Relaxed crystal structures

KSc2Hf2N5 (R-3m), relaxed in r2SCAN:
{"group": "R-3m", "cell": {"a": 3.229, "c": 42.672}, "sites": [["K", "3a", 0, 0, 0], ["Hf", "6c", 0, 0, 0.4063], ["Sc", "6c", 0, 0, 0.1969], ["N", "6c", 0, 0, 0.2832], ["N", "6c", 0, 0, 0.1064], ["N", "3b", 0, 0, 0.5]]}

CsSc2Hf2N5 (R-3m), relaxed in r2SCAN:
{"group": "R-3m", "cell": {"a": 3.261, "c": 44.52}, "sites": [["Cs", "3a", 0, 0, 0], ["Hf", "6c", 0, 0, 0.4105], ["Sc", "6c", 0, 0, 0.1956], ["N", "6c", 0, 0, 0.2776], ["N", "6c", 0, 0, 0.1092], ["N", "3b", 0, 0, 0.5]]}

RbSc2Hf2N5 (R-3m), relaxed in r2SCAN:
{"group": "R-3m", "cell": {"a": 3.237, "c": 43.585}, "sites": [["Rb", "3a", 0, 0, 0], ["Hf", "6c", 0, 0, 0.4083], ["Sc", "6c", 0, 0, 0.1963], ["N", "6c", 0, 0, 0.2806], ["N", "6c", 0, 0, 0.1078], ["N", "3b", 0, 0, 0.5]]}

CsLuSc2Hf2N6 (P-3m1), relaxed in r2SCAN:
{"group": "P-3m1", "cell": {"a": 3.276, "c": 17.578}, "sites": [["Cs", "1a", 0, 0, 0], ["Lu", "1b", 0, 0, 0.5], ["Hf", "2d", "1/3", "2/3", 0.8048], ["Sc", "2d", "1/3", "2/3", 0.3483], ["N", "2d", "1/3", "2/3", 0.1412], ["N", "2c", 0, 0, 0.2762], ["N", "2d", "1/3", "2/3", 0.5782]]}

CsRbSc4Hf4N10 (P2/m), relaxed in r2SCAN:
{"group": "P2/m", "cell": {"a": 5.622, "b": 3.25, "c": 14.828, "beta": 97.32}, "sites": [["Cs", "1a", 0, 0, 0], ["Rb", "1e", 0.5, 0.5, 0], ["Hf", "2m", 0.4089, 0, 0.2285], ["Hf", "2n", 0.9081, 0.5, 0.2288], ["Sc", "2m", 0.8039, 0, 0.4124], ["Sc", "2n", 0.3038, 0.5, 0.4123], ["N", "2m", 0.7194, 0, 0.1625], ["N", "2n", 0.2206, 0.5, 0.1637], ["N", "2m", 0.1075, 0, 0.3257], ["N", "2n", 0.6085, 0.5, 0.3257], ["N", "1g", 0.5, 0, 0.5], ["N", "1f", 0, 0.5, 0.5]]}

CsRbSc4Hf6N12 (P2/m), relaxed in r2SCAN:
{"group": "P2/m", "cell": {"a": 5.603, "b": 3.238, "c": 17.335, "beta": 90.06}, "sites": [["Cs", "1a", 0, 0, 0], ["Rb", "1e", 0.5, 0.5, 0], ["Hf", "2m", 0.3326, 0, 0.1942], ["Hf", "2n", 0.8318, 0.5, 0.1945], ["Hf", "1c", 0, 0, 0.5], ["Hf", "1h", 0.5, 0.5, 0.5], ["Sc", "2m", 0.6667, 0, 0.3497], ["Sc", "2n", 0.1667, 0.5, 0.3496], ["N", "2m", 0.665, 0, 0.138], ["N", "2n", 0.1658, 0.5, 0.1389], ["N", "2m", -0.0013, 0, 0.2768], ["N", "2n", 0.4995, 0.5, 0.2769], ["N", "2m", 0.3328, 0, 0.4268], ["N", "2n", 0.8329, 0.5, 0.4269]]}

CsRbSc6Hf8N16 (P2/m), relaxed in r2SCAN:
{"group": "P2/m", "cell": {"a": 5.584, "b": 3.225, "c": 22.614, "beta": 94.77}, "sites": [["Cs", "1a", 0, 0, 0], ["Rb", "1e", 0.5, 0.5, 0], ["Hf", "2m", 0.3825, 0, 0.1495], ["Hf", "2n", 0.8818, 0.5, 0.1497], ["Hf", "2m", 0.1282, 0, 0.3852], ["Hf", "2n", 0.6281, 0.5, 0.3852], ["Sc", "2m", 0.756, 0, 0.2692], ["Sc", "2n", 0.2559, 0.5, 0.2692], ["Sc", "1g", 0.5, 0, 0.5], ["Sc", "1f", 0, 0.5, 0.5], ["N", "2m", 0.7005, 0, 0.106], ["N", "2n", 0.2015, 0.5, 0.1067], ["N", "2m", 0.0698, 0, 0.2131], ["N", "2n", 0.5706, 0.5, 0.2131], ["N", "2m", 0.4424, 0, 0.3287], ["N", "2n", 0.9425, 0.5, 0.3287], ["N", "2m", 0.8137, 0, 0.4413], ["N", "2n", 0.3137, 0.5, 0.4412]]}

CsRbSc4Hf6N12 (P2/m), relaxed in PBEsol:
{"group": "P2/m", "cell": {"a": 5.566, "b": 3.217, "c": 17.183, "beta": 90.04}, "sites": [["Cs", "1a", 0, 0, 0], ["Rb", "1e", 0.5, 0.5, 0], ["Hf", "2m", 0.3329, 0, 0.1938], ["Hf", "2n", 0.8321, 0.5, 0.1941], ["Hf", "1c", 0, 0, 0.5], ["Hf", "1h", 0.5, 0.5, 0.5], ["Sc", "2m", 0.6668, 0, 0.3494], ["Sc", "2n", 0.1668, 0.5, 0.3494], ["N", "2m", 0.6653, 0, 0.1366], ["N", "2n", 0.166, 0.5, 0.1374], ["N", "2m", -0.0011, 0, 0.2765], ["N", "2n", 0.4995, 0.5, 0.2765], ["N", "2m", 0.3329, 0, 0.4264], ["N", "2n", 0.8329, 0.5, 0.4264]]}

CsRbSc4Hf6N12 (Pmma), relaxed in r2SCAN:
{"group": "Pmma", "cell": {"a": 34.651, "b": 3.239, "c": 5.603}, "sites": [["Cs", "2e", 0.25, 0, 0.0018], ["Rb", "2f", 0.25, 0.5, 0.5015], ["Hf", "2a", 0, 0, 0], ["Hf", "2d", 0, 0.5, 0.5], ["Hf", "4i", 0.1529, 0, 0.3336], ["Hf", "4j", 0.1528, 0.5, 0.8328], ["Sc", "4i", 0.0752, 0, 0.6672], ["Sc", "4j", 0.0752, 0.5, 0.1672], ["N", "4i", 0.0366, 0, 0.3331], ["N", "4j", 0.0366, 0.5, 0.8331], ["N", "4i", 0.1116, 0, -0.0006], ["N", "4j", 0.1116, 0.5, 0.5002], ["N", "4i", 0.1811, 0, 0.6661], ["N", "4j", 0.1806, 0.5, 0.167]]}
